Relaxed structures from a DFT study of a C dangling bond (backed by three Si, a C adatom over a second-layer C) near the interface of nitrided SiO2 on the polar faces of 4H-SiC

They can include metastable forms and reference structures, such as a clean host or a free molecule. Learned potentials proposed many of the starting structures, and made any amorphous part.

A reaction's end (C83H4N13O62Si122, charge +1), relaxed in r2SCAN:
284
Lattice="11.0972 0 0 -0.4268 11.089 0 -0.4669 -0.38 26.8402" pbc="T T T"
C 7.983 0.701 0.545
C 2.024 2.059 0.714
C 3.284 7.288 0.693
C 0.206 7.947 0.684
C 10.127 2.939 0.796
C 6.339 6.515 0.754
N 5.002 1.379 0.925
C 1.213 5.058 0.866
N 8.372 8.786 0.889
N 5.403 9.567 0.867
N 2.446 10.25 0.943
N 10.54 10.971 0.9
N 7.092 3.608 0.973
N 4.191 4.285 0.975
N 9.248 5.824 1.008
Si 9.726 1.136 1.305
Si 6.678 1.903 1.348
Si 5.025 7.853 1.275
Si 1.991 8.551 1.328
Si 10.043 9.289 1.291
Si 7.101 10.008 1.25
Si 1.573 0.325 1.357
Si 3.754 2.589 1.359
Si 0.761 3.331 1.423
Si 8.775 4.136 1.428
Si 5.839 4.777 1.434
Si 2.941 5.515 1.424
Si 8.047 7.076 1.401
Si 4.136 10.759 1.357
Si -0.161 6.249 1.463
C 9.681 1.135 3.215
C 6.707 1.858 3.244
C 4.991 7.773 3.197
C 1.989 8.498 3.23
C 10.123 9.24 3.212
C 7.126 10.03 3.185
C 4.138 10.735 3.249
C 1.574 0.38 3.252
C 3.709 2.592 3.26
C 0.742 3.335 3.295
C 8.829 4.088 3.3
C 5.853 4.829 3.304
C 2.879 5.564 3.296
C -0.122 6.288 3.318
C 7.978 7.057 3.28
Si 8.835 10.489 3.841
Si 6.273 0.141 3.872
Si 3.283 0.871 3.887
Si 0.296 1.606 3.882
Si 8.404 2.354 3.886
Si 5.422 3.09 3.895
Si 2.45 3.83 3.91
Si 10.544 4.562 3.92
Si 7.555 5.328 3.918
Si 4.579 6.064 3.901
Si 1.588 6.787 3.904
Si 9.688 7.539 3.902
Si 6.696 8.298 3.853
Si 3.707 9.007 3.856
Si 0.719 9.741 3.869
C 6.273 0.139 5.778
C 3.286 0.875 5.788
C 0.297 1.61 5.782
C 8.409 2.353 5.785
C 5.426 3.094 5.791
C 2.443 3.836 5.801
C 10.546 4.57 5.806
C 7.556 5.324 5.805
C 4.575 6.064 5.795
C 1.584 6.793 5.8
C 9.687 7.538 5.795
C 6.692 8.284 5.767
C 3.708 9.006 5.769
C 0.724 9.741 5.774
C 8.834 10.484 5.756
Si 1.579 0.376 6.395
Si 9.687 1.115 6.391
Si 6.702 1.861 6.405
Si 3.721 2.601 6.408
Si 0.732 3.337 6.407
Si 8.832 4.084 6.405
Si 5.848 4.825 6.412
Si 2.87 5.565 6.412
Si -0.129 6.304 6.408
Si 7.976 7.052 6.409
Si 4.991 7.786 6.406
Si 2.005 8.517 6.41
Si 10.114 9.261 6.401
Si 7.125 10 6.395
Si 4.138 10.731 6.401
C 1.582 0.376 8.289
C 9.688 1.114 8.284
C 6.701 1.866 8.302
C 3.723 2.605 8.3
C 0.732 3.341 8.3
C 8.828 4.089 8.29
C 5.844 4.825 8.307
C 2.869 5.565 8.304
C -0.132 6.309 8.297
C 7.978 7.049 8.309
C 4.989 7.782 8.305
C 2.003 8.517 8.315
C 10.116 9.265 8.302
C 7.124 9.998 8.296
C 4.137 10.73 8.305
Si -0.12 -0.103 8.925
Si 7.98 0.632 8.921
Si 4.994 1.368 8.927
Si 2.022 2.092 8.901
Si 10.101 2.845 8.881
Si 7.125 3.595 8.924
Si 4.142 4.332 8.938
Si 1.157 5.088 8.903
Si 9.262 5.811 8.924
Si 6.268 6.551 8.933
Si 3.285 7.287 8.943
Si 0.29 8.029 8.938
Si 8.408 8.777 8.929
Si 5.417 9.499 8.935
Si 2.429 10.24 8.941
C -0.113 -0.092 10.838
C 7.979 0.638 10.825
C 4.991 1.368 10.828
C 2.026 2.088 10.791
C 10.1 2.847 10.757
C 7.13 3.601 10.824
C 1.156 5.094 10.793
C 9.265 5.81 10.834
C 6.27 6.552 10.836
C 8.41 8.786 10.83
C 5.41 9.49 10.843
C 4.144 4.334 10.854
C 3.277 7.282 10.855
C 0.278 8.029 10.853
C 2.424 10.234 10.86
Si 0.727 3.34 11.248
Si 9.694 1.138 11.418
Si 6.696 1.878 11.434
Si 3.716 2.602 11.445
Si 8.847 4.075 11.42
Si 7.981 7.058 11.431
Si 7.113 10.003 11.449
Si 1.59 0.386 11.485
Si 5.862 4.831 11.471
Si 2.852 5.559 11.47
Si -0.129 6.299 11.47
Si 4.984 7.76 11.487
Si 1.983 8.502 11.48
Si 10.111 9.285 11.469
Si 4.139 10.73 11.457
C 0.736 3.335 13.034
C 9.697 1.161 13.321
C 6.686 1.889 13.308
C 8.867 4.059 13.344
C 7.988 7.07 13.3
C 7.1 10.014 13.341
C 3.715 2.604 13.36
C 5.898 4.841 13.392
C 2.839 5.539 13.411
C -0.133 6.294 13.429
C 4.965 7.735 13.416
C 1.966 8.488 13.369
C 10.105 9.323 13.384
C 4.133 10.72 13.352
C 1.602 0.396 13.487
Si 2.365 3.792 13.837
Si 0.309 1.69 13.855
Si 8.394 2.362 13.936
Si 10.601 4.513 13.858
Si 7.638 5.353 13.926
Si 3.681 8.993 13.935
Si 6.252 0.166 13.954
Si 3.34 0.886 14.018
Si 5.445 3.136 14.001
Si 9.654 7.61 13.963
Si 6.69 8.275 13.977
Si 8.784 10.542 13.952
Si 4.567 5.986 14.064
Si 1.57 6.751 14.093
Si 0.713 9.724 14.079
C 0.718 3.334 14.719
O 7.957 5.455 15.534
H 6.704 8.265 15.458
O 3.636 0.985 15.637
O 8.393 2.193 15.569
O 3.481 8.962 15.556
O 8.552 10.745 15.583
N 6.299 0.419 15.693
O 4.546 5.682 15.696
N 9.49 7.788 15.67
N 5.379 3.112 15.754
N 0.729 9.427 15.822
N 1.648 6.802 15.86
Si 7.92 0.756 16.212
Si 5.059 1.474 16.308
Si 2.135 8.449 16.308
Si 9 6.318 16.429
O 10.39 5.442 16.623
Si 5.016 4.504 16.746
Si -0.631 8.776 16.711
Si 0.624 6.248 17.176
O 6.138 5.182 17.704
O 0.023 7.669 17.713
O 7.905 0.863 17.785
O 3.922 3.935 17.836
O 8.267 6.734 17.771
O 2.586 8.436 17.831
O 9.747 9.68 17.839
O 4.914 1.527 17.919
H 9.886 3.239 17.87
H 10.2 2.87 18.432
Si 6.902 6.339 18.538
O 1.159 5.648 18.6
O 6.007 7.681 18.686
O 0.331 0.607 18.807
Si 4.006 2.598 18.774
O 2.533 1.983 18.988
Si 10.028 10.462 19.229
Si 7.634 0.392 19.304
O 6.051 10.336 19.35
Si 2.491 8.844 19.382
O 2.125 10.416 19.421
Si 1.749 0.726 19.59
O 9.033 -0.209 19.8
Si 5.568 8.824 19.753
O 7.446 5.783 19.942
Si 0.69 6.362 20.032
O 3.977 8.734 19.989
O 10.15 6.206 20.117
O 1.443 7.821 20.089
O 7.42 1.747 20.151
O 4.648 2.83 20.224
O -0.367 9.79 20.562
Si 8.816 5.517 20.771
O 8.942 3.894 20.911
O 1.403 0.858 21.179
O 6.251 8.423 21.153
Si 7.928 2.709 21.369
O 1.202 5.638 21.39
Si 5.135 2.622 21.753
Si 0.209 10.657 21.837
O 6.556 3.383 21.93
O 5.435 1.073 22.147
O 8.574 6.17 22.218
O 7.593 10.418 22.157
O 8.658 1.823 22.513
Si 6.606 9.198 22.512
O 10.523 0.017 22.781
O 3.982 3.119 22.753
O 1.269 9.893 22.796
Si 8.97 0.311 23.009
Si 1.297 5.775 22.997
O 5.297 9.804 23.234
O 2.349 6.918 23.44
Si 5.275 0.234 23.524
Si 7.729 6.617 23.501
O 7.33 8.17 23.481
O 1.831 4.369 23.556
O 6.399 5.705 23.664
O -0.098 6.123 23.727
O 3.715 0.226 23.863
Si 3.186 3.658 24.042
Si 2.038 10.352 24.157
O 8.618 -0.005 24.575
O 4.59 7.314 24.698
O 6.137 0.859 24.769
O 4.203 4.675 24.784
Si 5.299 5.858 24.828
O 8.637 6.528 24.814
Si 2.993 7.52 24.788
O 2.577 9.056 24.933
O 1.504 0.125 25.123
O 2.651 2.528 25.071
Si 10.129 6.046 25.09
O -0.056 2.152 25.205
O 8.267 2.36 25.346
Si 7.596 0.859 25.507
O 9.984 4.464 25.459
Si 1.422 1.648 25.675
Si 9.732 2.906 25.814
O 2.524 6.698 26.117
O -0.286 7.141 26.117
O 6.135 5.859 26.207
H 0.79 4.683 26.615

A reaction's end (C83H4N13O62Si122, charge +1), relaxed in r2SCAN:
284
Lattice="11.0972 0 0 -0.4268 11.089 0 -0.4669 -0.38 26.8402" pbc="T T T"
C 7.986 0.704 0.547
C 2.027 2.061 0.716
C 3.288 7.287 0.694
C 0.21 7.949 0.685
C 10.131 2.941 0.798
C 6.343 6.515 0.754
N 5.006 1.38 0.926
C 1.217 5.059 0.866
N 8.376 8.788 0.889
N 5.407 9.568 0.868
N 2.45 10.252 0.945
N 10.544 10.973 0.9
N 7.096 3.609 0.975
N 4.194 4.286 0.976
N 9.252 5.825 1.008
Si 9.73 1.137 1.306
Si 6.682 1.904 1.35
Si 5.029 7.853 1.275
Si 1.995 8.552 1.327
Si 10.047 9.29 1.292
Si 7.105 10.01 1.251
Si 1.577 0.327 1.359
Si 3.758 2.59 1.36
Si 0.765 3.333 1.425
Si 8.779 4.137 1.428
Si 5.843 4.778 1.435
Si 2.945 5.516 1.426
Si 8.051 7.077 1.401
Si 4.14 10.76 1.358
Si -0.157 6.251 1.464
C 9.685 1.136 3.215
C 6.711 1.859 3.245
C 4.995 7.774 3.197
C 1.994 8.499 3.229
C 10.127 9.241 3.212
C 7.131 10.031 3.186
C 4.143 10.736 3.249
C 1.579 0.381 3.252
C 3.713 2.594 3.261
C 0.746 3.336 3.296
C 8.833 4.09 3.3
C 5.857 4.83 3.305
C 2.883 5.565 3.297
C -0.118 6.289 3.318
C 7.982 7.058 3.28
Si 8.839 10.49 3.842
Si 6.278 0.142 3.872
Si 3.288 0.872 3.888
Si 0.301 1.607 3.883
Si 8.409 2.355 3.886
Si 5.426 3.091 3.896
Si 2.454 3.83 3.911
Si 10.549 4.563 3.92
Si 7.559 5.33 3.918
Si 4.584 6.065 3.901
Si 1.592 6.788 3.903
Si 9.692 7.54 3.901
Si 6.701 8.299 3.853
Si 3.712 9.008 3.856
Si 0.724 9.742 3.869
C 6.277 0.14 5.779
C 3.291 0.876 5.788
C 0.301 1.611 5.782
C 8.413 2.354 5.785
C 5.431 3.095 5.791
C 2.447 3.836 5.801
C 10.551 4.571 5.806
C 7.56 5.325 5.805
C 4.58 6.065 5.794
C 1.589 6.794 5.799
C 9.692 7.539 5.794
C 6.697 8.285 5.767
C 3.713 9.006 5.769
C 0.729 9.742 5.774
C 8.838 10.485 5.756
Si 1.584 0.376 6.395
Si 9.691 1.116 6.391
Si 6.707 1.862 6.406
Si 3.726 2.602 6.408
Si 0.737 3.338 6.406
Si 8.836 4.085 6.404
Si 5.853 4.827 6.412
Si 2.875 5.566 6.411
Si -0.124 6.306 6.407
Si 7.981 7.053 6.408
Si 4.997 7.787 6.406
Si 2.01 8.518 6.41
Si 10.119 9.262 6.401
Si 7.13 10.001 6.395
Si 4.143 10.731 6.401
C 1.587 0.376 8.288
C 9.693 1.115 8.283
C 6.706 1.866 8.302
C 3.729 2.606 8.299
C 0.737 3.342 8.299
C 8.833 4.09 8.289
C 5.849 4.826 8.306
C 2.874 5.566 8.301
C -0.128 6.311 8.295
C 7.983 7.05 8.308
C 4.995 7.782 8.304
C 2.008 8.518 8.314
C 10.12 9.266 8.302
C 7.129 9.999 8.297
C 4.142 10.731 8.305
Si -0.115 -0.101 8.926
Si 7.985 0.633 8.922
Si 5 1.368 8.927
Si 2.027 2.092 8.899
Si 10.105 2.846 8.88
Si 7.13 3.596 8.923
Si 4.147 4.332 8.937
Si 1.162 5.091 8.9
Si 9.267 5.812 8.923
Si 6.273 6.552 8.932
Si 3.291 7.288 8.94
Si 0.295 8.03 8.937
Si 8.413 8.778 8.929
Si 5.422 9.5 8.934
Si 2.434 10.241 8.941
C -0.108 -0.092 10.839
C 7.986 0.639 10.826
C 4.997 1.367 10.828
C 2.032 2.089 10.788
C 10.104 2.848 10.756
C 7.134 3.601 10.824
C 1.162 5.097 10.787
C 9.27 5.81 10.833
C 6.276 6.551 10.835
C 8.415 8.787 10.83
C 5.415 9.49 10.842
C 4.15 4.335 10.852
C 3.283 7.283 10.851
C 0.283 8.031 10.851
C 2.429 10.235 10.86
Si 0.732 3.344 11.241
Si 9.701 1.14 11.421
Si 6.702 1.878 11.436
Si 3.721 2.603 11.442
Si 8.851 4.075 11.419
Si 7.987 7.058 11.431
Si 7.118 10.004 11.448
Si 1.595 0.388 11.486
Si 5.867 4.831 11.47
Si 2.857 5.561 11.464
Si -0.124 6.301 11.465
Si 4.99 7.76 11.484
Si 1.989 8.502 11.477
Si 10.117 9.286 11.47
Si 4.144 10.73 11.457
C 0.74 3.338 13.022
C 9.705 1.162 13.327
C 6.691 1.889 13.31
C 8.87 4.059 13.344
C 7.993 7.07 13.301
C 7.104 10.014 13.338
C 3.72 2.604 13.357
C 5.902 4.84 13.391
C 2.844 5.54 13.403
C -0.13 6.296 13.423
C 4.971 7.734 13.412
C 1.973 8.484 13.366
C 10.111 9.322 13.386
C 4.137 10.718 13.353
C 1.605 0.398 13.488
Si 2.37 3.795 13.827
Si 10.605 4.516 13.847
Si 0.318 1.699 13.859
Si 8.4 2.361 13.938
Si 7.641 5.353 13.928
Si 3.688 8.988 13.932
Si 6.256 0.165 13.954
Si 3.343 0.886 14.014
Si 5.449 3.135 14.001
Si 9.659 7.609 13.966
Si 6.695 8.275 13.975
Si 8.788 10.54 13.954
Si 4.57 5.985 14.061
Si 1.572 6.745 14.087
Si 0.722 9.719 14.076
C 0.726 3.346 14.703
O 7.954 5.458 15.536
H 6.707 8.266 15.456
O 3.635 0.982 15.634
O 8.401 2.186 15.572
O 3.494 8.938 15.555
O 8.54 10.729 15.583
N 6.299 0.418 15.695
O 4.542 5.678 15.693
N 9.5 7.784 15.676
N 5.378 3.11 15.755
N 0.75 9.405 15.817
N 1.644 6.779 15.856
Si 7.921 0.75 16.212
H 0.514 0.66 16.329
Si 5.056 1.471 16.307
Si 2.149 8.42 16.303
H 0.142 1.298 16.423
Si 8.993 6.319 16.438
O 10.372 5.428 16.648
Si 5.008 4.501 16.747
Si -0.61 8.77 16.715
Si 0.618 6.23 17.177
O 6.124 5.183 17.709
O 0.026 7.655 17.716
O 7.923 0.86 17.786
O 3.911 3.926 17.834
O 8.237 6.758 17.764
O 2.601 8.389 17.825
O 9.824 9.714 17.84
O 4.902 1.52 17.917
Si 6.879 6.35 18.538
O 1.157 5.633 18.602
O 5.962 7.678 18.693
Si 3.99 2.587 18.771
O 0.244 0.683 18.939
O 2.515 1.974 18.988
Si 7.614 0.362 19.291
O 5.995 10.345 19.314
O 2.038 10.402 19.332
Si 10.011 10.459 19.267
Si 2.459 8.841 19.361
Si 1.722 0.731 19.612
Si 5.527 8.838 19.747
O 8.543 10.761 19.788
O 7.436 5.799 19.94
Si 0.681 6.354 20.029
O 3.936 8.772 19.999
O 10.141 6.195 20.107
O 1.42 7.819 20.081
O 7.432 1.712 20.15
O 4.635 2.81 20.222
O -0.377 9.788 20.597
Si 8.807 5.505 20.758
O 8.93 3.879 20.866
O 6.229 8.455 21.142
O 1.478 0.815 21.221
Si 7.926 2.696 21.354
O 1.197 5.641 21.391
Si 5.13 2.61 21.749
O 6.553 3.372 21.908
Si 0.223 10.645 21.867
O 5.432 1.063 22.152
O 8.578 6.129 22.22
O 7.602 10.422 22.173
O 8.66 1.83 22.512
Si 6.608 9.202 22.509
O 10.535 0.045 22.79
O 3.984 3.116 22.751
O 1.255 9.858 22.836
Si 8.977 0.321 23.018
Si 1.299 5.778 22.998
O 5.31 9.801 23.254
O 2.352 6.92 23.442
Si 5.276 0.229 23.534
Si 7.732 6.6 23.493
O 7.336 8.151 23.45
O 1.836 4.37 23.554
O 6.403 5.69 23.665
O -0.095 6.125 23.728
O 3.715 0.212 23.869
Si 3.187 3.655 24.041
Si 2.041 10.339 24.18
O 8.625 0.005 24.584
O 4.597 7.305 24.696
O 6.138 0.864 24.774
O 4.207 4.667 24.786
Si 5.304 5.849 24.829
O 8.639 6.529 24.81
Si 3 7.512 24.792
O 2.59 9.048 24.958
O 1.509 0.12 25.14
O 2.651 2.524 25.068
Si 10.13 6.048 25.091
O -0.054 2.151 25.207
O 8.268 2.367 25.349
Si 7.598 0.865 25.512
O 9.989 4.466 25.46
Si 1.424 1.647 25.679
Si 9.735 2.908 25.816
O 2.531 6.685 26.119
O -0.284 7.143 26.117
O 6.139 5.854 26.208
H 0.795 4.684 26.616

A reaction's end (C83H4N13O62Si122, charge +1), relaxed in r2SCAN:
284
Lattice="11.0972 0 0 -0.4268 11.089 0 -0.4669 -0.38 26.8402" pbc="T T T"
C 7.989 0.701 0.55
C 2.029 2.058 0.72
C 3.291 7.288 0.701
C 0.212 7.948 0.694
C 10.133 2.939 0.801
C 6.345 6.515 0.76
N 5.008 1.377 0.928
C 1.218 5.058 0.869
N 8.378 8.786 0.892
N 5.409 9.565 0.871
N 2.453 10.249 0.946
N 10.547 10.97 0.902
N 7.098 3.607 0.975
N 4.196 4.283 0.977
N 9.254 5.824 1.011
Si 9.733 1.135 1.312
Si 5.032 7.852 1.285
Si 1.998 8.55 1.336
Si 10.049 9.288 1.3
Si 7.107 10.006 1.257
Si 1.58 0.323 1.365
Si 6.684 1.902 1.355
Si 3.761 2.587 1.365
Si 0.767 3.331 1.43
Si 8.78 4.135 1.434
Si 5.845 4.776 1.439
Si 2.948 5.514 1.43
Si 8.053 7.076 1.407
Si 4.142 10.757 1.364
Si -0.154 6.249 1.471
C 9.687 1.133 3.218
C 6.713 1.855 3.247
C 4.997 7.772 3.203
C 1.996 8.496 3.235
C 10.129 9.238 3.215
C 7.132 10.028 3.189
C 1.581 0.377 3.256
C 3.716 2.59 3.264
C 0.749 3.333 3.298
C 8.835 4.087 3.303
C 5.859 4.827 3.306
C 2.886 5.562 3.299
C -0.116 6.286 3.323
C 7.984 7.056 3.284
C 4.146 10.732 3.254
Si 8.841 10.486 3.847
Si 6.28 0.139 3.879
Si 3.291 0.868 3.893
Si 0.303 1.603 3.887
Si 8.41 2.352 3.89
Si 5.43 3.088 3.9
Si 2.457 3.828 3.915
Si 10.551 4.56 3.924
Si 7.56 5.327 3.923
Si 4.587 6.062 3.906
Si 1.595 6.785 3.909
Si 9.694 7.537 3.907
Si 6.703 8.297 3.861
Si 3.714 9.005 3.865
Si 0.725 9.737 3.875
C 6.279 0.136 5.785
C 3.294 0.872 5.791
C 0.304 1.606 5.782
C 8.415 2.349 5.787
C 5.436 3.092 5.793
C 2.451 3.833 5.801
C 10.553 4.567 5.807
C 7.561 5.323 5.806
C 4.584 6.062 5.797
C 1.592 6.79 5.803
C 9.692 7.536 5.797
C 6.699 8.281 5.773
C 3.715 9.003 5.777
C 0.731 9.735 5.777
C 8.84 10.479 5.758
Si 1.585 0.369 6.397
Si 9.693 1.109 6.392
Si 6.71 1.858 6.413
Si 3.731 2.599 6.41
Si 0.74 3.333 6.407
Si 8.837 4.082 6.404
Si 5.855 4.823 6.418
Si 2.88 5.562 6.414
Si -0.124 6.303 6.409
Si 7.982 7.049 6.415
Si 4.998 7.783 6.415
Si 2.012 8.512 6.419
Si 10.121 9.257 6.408
Si 7.132 9.997 6.404
Si 4.145 10.728 6.41
C 1.588 0.365 8.284
C 9.693 1.104 8.278
C 6.709 1.861 8.309
C 3.736 2.603 8.295
C 0.74 3.336 8.295
C 8.831 4.088 8.283
C 5.851 4.821 8.313
C 2.882 5.562 8.299
C -0.128 6.309 8.292
C 7.984 7.045 8.314
C 4.996 7.778 8.313
C 2.01 8.512 8.324
C 10.123 9.26 8.309
C 7.131 9.994 8.305
C 4.143 10.727 8.315
Si -0.113 -0.105 8.931
Si 7.99 0.628 8.932
Si 5.001 1.366 8.938
Si 2.038 2.079 8.887
Si 10.098 2.837 8.865
Si 7.133 3.592 8.931
Si 4.148 4.326 8.945
Si 1.168 5.094 8.888
Si 9.27 5.806 8.926
Si 6.276 6.547 8.941
Si 0.297 8.023 8.947
Si 8.416 8.772 8.937
Si 5.424 9.495 8.945
Si 3.292 7.28 8.954
Si 2.434 10.236 8.952
C 10.091 2.836 10.722
C -0.105 -0.096 10.845
C 7.991 0.634 10.837
C 4.996 1.367 10.841
C 2.048 2.069 10.757
C 7.139 3.597 10.832
C 1.169 5.105 10.758
C 9.274 5.802 10.836
C 6.279 6.545 10.845
C 8.418 8.78 10.84
C 4.15 4.328 10.862
C 3.284 7.272 10.869
C 0.286 8.021 10.865
C 5.418 9.485 10.853
C 2.428 10.23 10.874
Si 0.737 3.332 11.154
Si 9.711 1.143 11.435
Si 6.703 1.873 11.443
Si 8.864 4.063 11.424
Si 7.992 7.048 11.434
Si 1.593 0.395 11.502
Si 3.708 2.6 11.465
Si 5.868 4.822 11.477
Si 2.851 5.542 11.486
Si -0.117 6.28 11.473
Si 4.991 7.753 11.493
Si 1.992 8.498 11.489
Si 10.122 9.283 11.474
Si 7.123 10 11.457
Si 4.145 10.728 11.466
C 0.743 3.322 12.888
C 9.728 1.17 13.341
C 6.688 1.885 13.319
C 8.002 7.056 13.312
C 3.691 2.614 13.386
C 8.9 4.049 13.353
C 5.908 4.832 13.402
C 2.831 5.505 13.437
C -0.123 6.256 13.447
C 4.974 7.724 13.425
C 1.976 8.488 13.388
C 10.118 9.313 13.396
C 7.115 10.009 13.352
C 4.141 10.716 13.363
C 1.594 0.419 13.512
Si 0.353 1.831 13.905
Si 8.407 2.355 13.928
Si 2.223 3.742 13.895
Si -0.383 4.391 13.852
Si 7.662 5.327 13.912
Si 9.683 7.584 13.943
Si 3.697 8.99 13.937
Si 6.26 0.162 13.956
Si 3.34 0.889 14.02
Si 5.427 3.128 14
Si 6.701 8.267 13.975
Si 8.807 10.555 13.954
Si 4.559 5.966 14.064
Si 1.577 6.735 14.072
Si 0.722 9.746 14.075
C 0.721 3.307 15.215
O 7.988 5.428 15.548
H 6.723 8.246 15.46
O 3.645 0.97 15.647
O 8.408 2.2 15.577
O 3.514 8.953 15.572
O 8.565 10.74 15.594
N 6.311 0.415 15.702
O 4.555 5.685 15.709
N 9.525 7.775 15.674
N 5.384 3.107 15.764
N 0.748 9.419 15.834
N 1.648 6.797 15.87
Si 7.932 0.758 16.206
Si 5.065 1.467 16.309
H 0.767 3.227 16.31
Si 2.159 8.457 16.291
Si 8.891 6.409 16.43
H 10.417 4.511 16.454
Si 5.012 4.495 16.742
Si -0.609 8.787 16.714
O 10.353 5.433 16.783
Si 0.733 6.308 17.235
O 6.135 5.174 17.716
O -0.037 7.633 17.733
O 7.928 0.878 17.784
O 3.915 3.938 17.841
O 8.197 6.806 17.782
O 2.545 8.37 17.836
O 9.793 9.698 17.843
O 4.911 1.524 17.924
O 1.195 5.652 18.642
Si 6.842 6.352 18.562
O 5.918 7.669 18.71
Si 3.992 2.591 18.765
O 0.245 0.687 18.858
O 2.503 1.992 18.949
Si 10.001 10.483 19.244
Si 7.607 0.379 19.283
O 6.002 10.345 19.306
O 2.032 10.421 19.317
Si 2.441 8.861 19.367
Si 1.707 0.751 19.569
Si 5.512 8.851 19.754
O 8.546 10.804 19.788
O 7.437 5.812 19.949
O 3.918 8.797 19.995
O 7.407 1.726 20.144
O 10.143 6.185 20.11
Si 0.679 6.371 20.073
O 1.403 7.841 20.1
O 4.608 2.805 20.229
O -0.378 9.822 20.572
Si 8.803 5.505 20.772
O 8.919 3.879 20.858
O 6.209 8.464 21.147
O 1.443 0.857 21.174
Si 7.906 2.701 21.352
O 1.196 5.647 21.417
Si 5.117 2.616 21.753
Si 0.215 10.682 21.846
O 6.537 3.39 21.898
O 5.438 1.075 22.159
O 8.582 6.128 22.23
O 7.601 10.422 22.163
O 8.638 1.835 22.508
Si 6.604 9.209 22.513
O 10.527 0.067 22.774
O 3.974 3.122 22.758
O 1.262 9.903 22.804
Si 8.968 0.328 23.013
Si 1.297 5.781 23.028
O 5.312 9.813 23.262
O 7.339 8.155 23.444
Si 5.279 0.242 23.543
Si 7.732 6.604 23.504
O 2.352 6.924 23.45
O 1.83 4.371 23.574
O 6.402 5.696 23.668
O -0.101 6.132 23.741
O 3.715 0.23 23.865
Si 3.187 3.658 24.056
Si 2.039 10.357 24.166
O 8.618 0.004 24.575
O 4.599 7.314 24.691
O 6.139 0.874 24.781
O 4.206 4.675 24.789
Si 5.303 5.857 24.834
O 8.636 6.538 24.819
Si 3.003 7.525 24.796
O 2.585 9.061 24.934
O 1.503 0.127 25.128
O 2.655 2.524 25.078
Si 10.125 6.051 25.107
O -0.05 2.159 25.209
O 8.274 2.364 25.349
Si 7.601 0.865 25.52
O 9.982 4.467 25.461
Si 1.424 1.649 25.687
Si 9.737 2.909 25.824
O 2.535 6.702 26.122
O -0.283 7.145 26.125
O 6.138 5.863 26.211
H 0.796 4.683 26.618
